Relaxed surfaces of Y5RhSn4 (Cmcm)

Miller indices refer to the conventional cell with roughly a = 4.4 Å, b = 11.2 Å, c = 21.3 Å. A slab's termination, or an adsorbate's site, needn't be the most stable one. Unless it was free, the lattice is the bulk crystal's, which may come from another functional.

A (010) slab (4 Rh, 16 Sn and 20 Y atoms), relaxed in r2SCAN:
40
Lattice="4.3249 0 0 0 21.7396 0 0 0 24.4861" pbc="T T F"
Y 0 1.031 7.94
Y 0 9.838 7.94
Y 0 5.435 8.08
Y 0 14.495 8.089
Y 0 18.115 8.089
Sn 2.162 3.213 8.266
Sn 2.162 7.656 8.266
Sn 2.162 12.05 8.326
Sn 2.162 20.56 8.326
Rh 2.162 16.305 8.872
Rh 2.162 5.435 10.162
Sn 2.162 1.103 10.403
Sn 2.162 9.767 10.403
Sn 2.162 14.108 10.464
Sn 2.162 18.501 10.464
Y 0 3.463 10.849
Y 0 7.407 10.849
Y 0 11.935 10.978
Y 0 20.675 10.978
Y 0 16.305 11.238
Y 2.162 5.435 13.248
Y 2.162 1.065 13.508
Y 2.162 9.805 13.508
Y 2.162 14.333 13.637
Y 2.162 18.277 13.637
Sn 0 3.238 14.022
Sn 0 7.632 14.022
Sn 0 11.973 14.083
Sn 0 20.637 14.083
Rh 0 16.305 14.324
Rh 0 5.435 15.614
Sn 0 1.18 16.161
Sn 0 9.69 16.161
Sn 0 14.083 16.22
Sn 0 18.526 16.22
Y 2.162 3.625 16.397
Y 2.162 7.245 16.397
Y 2.162 16.305 16.406
Y 2.162 11.901 16.546
Y 2.162 20.708 16.546

A (115) slab (8 Rh, 32 Sn and 40 Y atoms), relaxed in r2SCAN:
80
Lattice="6.0473 0 0 1.6853 29.6721 0 0 0 25.2628" pbc="T T F"
Sn 4.708 27.958 7.549
Sn 1.639 16.15 7.566
Sn 4.607 4.255 7.671
Sn 3.007 22.254 7.71
Y 4.346 1.168 7.845
Y 2.93 19.154 7.902
Y 1.336 12.929 7.969
Y 4.692 24.875 8.097
Rh 6.207 10.214 8.171
Sn 1.273 0.456 8.35
Y 5.919 7.411 8.274
Sn 5.967 18.405 8.324
Sn 4.369 12.387 8.357
Y 4.622 15.514 8.44
Y 1.555 3.677 8.456
Sn 2.944 6.482 8.55
Y 1.611 27.044 8.535
Y 2.936 9.607 8.624
Y 6.106 21.66 8.808
Rh 7.409 24.214 8.862
Sn 3.119 1.615 10.633
Rh 4.636 7.548 10.704
Sn 6.206 13.432 10.745
Y 1.402 16.337 10.745
Sn 1.594 19.453 10.679
Y 5.957 10.228 10.781
Sn 3.163 25.326 10.762
Y 4.513 28.184 10.754
Y 3.107 22.216 10.927
Y 4.41 4.67 10.978
Y 6.058 0.895 11.366
Y 3.092 12.752 11.425
Y 6.143 24.427 11.43
Y 1.421 6.861 11.47
Sn 4.307 15.674 11.518
Sn 1.348 3.766 11.597
Y 4.601 18.92 11.646
Sn 2.909 9.624 11.683
Rh 5.907 21.485 11.679
Sn 7.383 27.471 11.651
Rh 3.095 4.873 13.584
Y 4.4 7.438 13.617
Sn 6.092 16.734 13.58
Sn 3.303 28.559 13.612
Sn 4.694 10.684 13.745
Sn 1.606 22.592 13.665
Y 2.858 1.931 13.833
Y 5.91 13.606 13.838
Y 1.533 19.497 13.793
Y 2.944 25.463 13.896
Y 5.895 4.142 14.336
Y 4.591 21.688 14.284
Sn 5.838 1.032 14.5
Y 1.553 10.021 14.518
Sn 2.796 12.926 14.518
Y 3.044 16.13 14.482
Y 6.174 27.846 14.509
Sn 1.36 6.905 14.584
Rh 4.366 18.81 14.558
Sn 5.882 24.743 14.63
Rh 1.593 2.144 16.4
Y 2.896 4.698 16.455
Y 6.066 16.751 16.639
Sn 6.058 19.876 16.713
Y 3.028 28.986 16.728
Y 4.38 10.844 16.823
Y 1.4 22.681 16.806
Sn 3.034 7.953 16.939
Sn 4.632 13.97 16.906
Sn 1.681 25.901 16.913
Y 3.083 18.947 16.989
Rh 2.795 16.144 17.092
Y 4.309 1.483 17.166
Y 1.618 13.429 17.294
Y 6.071 7.204 17.361
Y 4.655 25.19 17.418
Sn 5.994 4.104 17.553
Sn 4.395 22.103 17.592
Sn 1.315 10.208 17.697
Sn 5.979 28.072 17.713

A (001) slab (2 Rh, 8 Sn and 10 Y atoms), relaxed in r2SCAN with the first 11 atoms held:
20
Lattice="4.3249 0 0 2.1624 5.6475 0 0 0 34.841" pbc="T T F"
Sn 4.325 4.703 11.878
Sn 2.162 1.018 14.077
Y 2.162 4.119 14.091
Y 4.325 1.528 16.307
Sn 4.325 4.63 16.321
Sn 2.162 0.945 18.52
Y 2.162 4.146 18.749
Y 4.325 1.769 20.634
Rh 4.325 4.701 20.634
Y 2.162 4.146 22.52
Sn 2.162 0.945 22.748
Sn 4.325 4.791 7.594
Y 4.325 1.525 7.962
Y 2.162 3.889 9.736
Rh 2.162 0.989 9.756
Y 4.325 1.485 11.672
Y 4.325 1.459 25.004
Sn 4.325 4.583 24.964
Y 2.162 4.001 27.109
Sn 2.162 0.702 27.309

A (041) slab (8 Rh, 32 Sn and 40 Y atoms), relaxed in r2SCAN with the first 35 atoms held:
80
Lattice="4.3249 0 0 2.1624 43.8445 0 0 0 28.1322" pbc="T T F"
Sn 4.325 20.57 11.788
Sn 4.325 5.354 11.859
Y 2.162 22.839 12.082
Y 4.325 42.314 12.191
Sn 4.325 16.376 12.333
Sn 4.325 0.938 12.359
Y 4.325 38.574 12.677
Y 2.162 18.579 12.878
Sn 4.325 11.98 12.977
Rh 2.162 40.515 12.985
Y 2.162 14.257 13.196
Y 4.325 33.952 13.25
Rh 4.325 7.694 13.462
Sn 2.162 36.229 13.47
Y 4.325 29.63 13.569
Y 2.162 9.635 13.77
Sn 4.325 3.426 14.088
Sn 2.162 31.833 14.114
Y 2.162 5.896 14.256
Y 4.325 25.37 14.365
Sn 2.162 42.856 14.588
Sn 2.162 27.64 14.659
Y 2.162 1.281 14.882
Y 4.325 20.755 14.991
Sn 2.162 38.662 15.133
Sn 2.162 23.224 15.159
Y 4.325 17.015 15.477
Y 4.325 40.865 15.678
Rh 2.162 18.957 15.785
Sn 2.162 34.266 15.777
Y 4.325 36.543 15.996
Y 4.325 12.394 16.051
Sn 2.162 14.671 16.27
Rh 2.162 29.98 16.262
Y 4.325 8.071 16.369
Y 2.162 33.299 7.73
Sn 4.325 35.528 7.917
Sn 4.325 31.196 8.369
Y 2.162 28.971 8.475
Y 2.162 24.599 8.863
Sn 4.325 26.802 8.941
Y 2.162 19.96 9.46
Sn 4.325 22.43 9.474
Sn 4.325 37.966 9.486
Y 2.162 16.374 9.926
Sn 4.325 33.604 10.162
Y 2.162 39.965 10.252
Rh 4.325 18.252 10.384
Y 2.162 35.902 10.361
Y 2.162 11.729 10.532
Rh 4.325 29.258 10.543
Sn 4.325 13.975 10.591
Y 2.162 31.275 10.974
Y 2.162 7.425 11.213
Sn 4.325 9.608 11.155
Sn 4.325 24.953 11.31
Y 2.162 27.364 11.483
Y 2.162 3.099 11.677
Y 4.325 31.831 16.574
Sn 2.162 10.341 16.881
Sn 2.162 25.765 16.953
Y 4.325 28.266 17.032
Y 4.325 3.721 17.171
Sn 2.162 5.921 17.433
Sn 2.162 21.393 17.527
Y 4.325 23.608 17.586
Y 2.162 43.078 17.792
Sn 2.162 1.613 18.016
Y 4.325 19.249 18.021
Sn 2.162 17.047 18.091
Y 2.162 39.592 18.309
Rh 4.325 41.278 18.404
Rh 2.162 8.322 18.681
Sn 2.162 12.675 18.693
Y 4.325 14.928 18.718
Y 4.325 10.234 19.263
Y 4.325 6.61 19.71
Sn 2.162 4.101 19.833
Sn 4.325 43.43 20.178
Y 4.325 1.887 20.424
